Relaxed crystal structures

PtZn (P4/mmm), relaxed in PBE:
{"group": "P4/mmm", "cell": {"a": 2.879, "c": 3.523}, "sites": [["Pt", "1a", 0, 0, 0], ["Zn", "1d", 0.5, 0.5, 0.5]]}

V2ZnC (P63/mmc), relaxed in PBE:
{"group": "P6_3/mmc", "cell": {"a": 2.913, "c": 13.098}, "sites": [["V", "4f", "1/3", "2/3", 0.0835], ["Zn", "2d", "1/3", "2/3", 0.75], ["C", "2a", 0, 0, 0]]}

RuIr2Zn (Cmcm), relaxed in PBE:
{"group": "Cmcm", "cell": {"a": 5.484, "b": 9.48, "c": 4.39}, "sites": [["Zn", "4c", 0, 0.3382, 0.25], ["Ru", "4c", 0, 0.8303, 0.25], ["Ir", "8g", 0.2499, 0.0888, 0.25]]}

RuIr2Zn (P-6m2), relaxed in PBE:
{"group": "P-6m2", "cell": {"a": 2.746, "c": 8.692}, "sites": [["Zn", "1a", 0, 0, 0], ["Ru", "1b", 0, 0, 0.5], ["Ir", "2h", "1/3", "2/3", 0.2517]]}

MoOs2Zn (Fm-3m), no spin, relaxed in PBE:
{"group": "Fm-3m", "cell": {"a": 6.156}, "sites": [["Zn", "4a", 0, 0, 0], ["Mo", "4b", 0.5, 0.5, 0.5], ["Os", "8c", 0.25, 0.25, 0.25]]}

MoIr2Zn (P-6m2), no spin, relaxed in PBE:
{"group": "P-6m2", "cell": {"a": 2.784, "c": 8.737}, "sites": [["Zn", "1a", 0, 0, 0], ["Mo", "1b", 0, 0, 0.5], ["Ir", "2h", "1/3", "2/3", 0.2528]]}

RuIr2Zn (P63/mmc), no spin, relaxed in PBE:
{"group": "P6_3/mmc", "cell": {"a": 2.743, "c": 17.409}, "sites": [["Ru", "2a", 0, 0, 0], ["Zn", "2b", 0, 0, 0.25], ["Ir", "4f", "1/3", "2/3", 0.1244]]}

Ru2OsIr3Zn2 (P-6m2), relaxed in PBE:
{"group": "P-6m2", "cell": {"a": 2.754, "c": 17.201}, "sites": [["Ir", "1a", 0, 0, 0], ["Zn", "2h", "1/3", "2/3", 0.1242], ["Ir", "2g", 0, 0, 0.2502], ["Ru", "2h", "1/3", "2/3", 0.3769], ["Os", "1b", 0, 0, 0.5]]}

Ru2Os3IrZn2 (P-6m2), no spin, relaxed in PBE:
{"group": "P-6m2", "cell": {"a": 2.753, "c": 17.218}, "sites": [["Ir", "1a", 0, 0, 0], ["Zn", "2h", "1/3", "2/3", 0.1247], ["Ru", "2g", 0, 0, 0.2515], ["Os", "2h", "1/3", "2/3", 0.3735], ["Os", "1b", 0, 0, 0.5]]}

VOsIrZn (F-43m), relaxed in PBE:
{"group": "F-43m", "cell": {"a": 6.043}, "sites": [["Zn", "4a", 0, 0, 0], ["V", "4b", 0.5, 0.5, 0.5], ["Os", "4c", 0.25, 0.25, 0.25], ["Ir", "4d", 0.75, 0.75, 0.75]]}
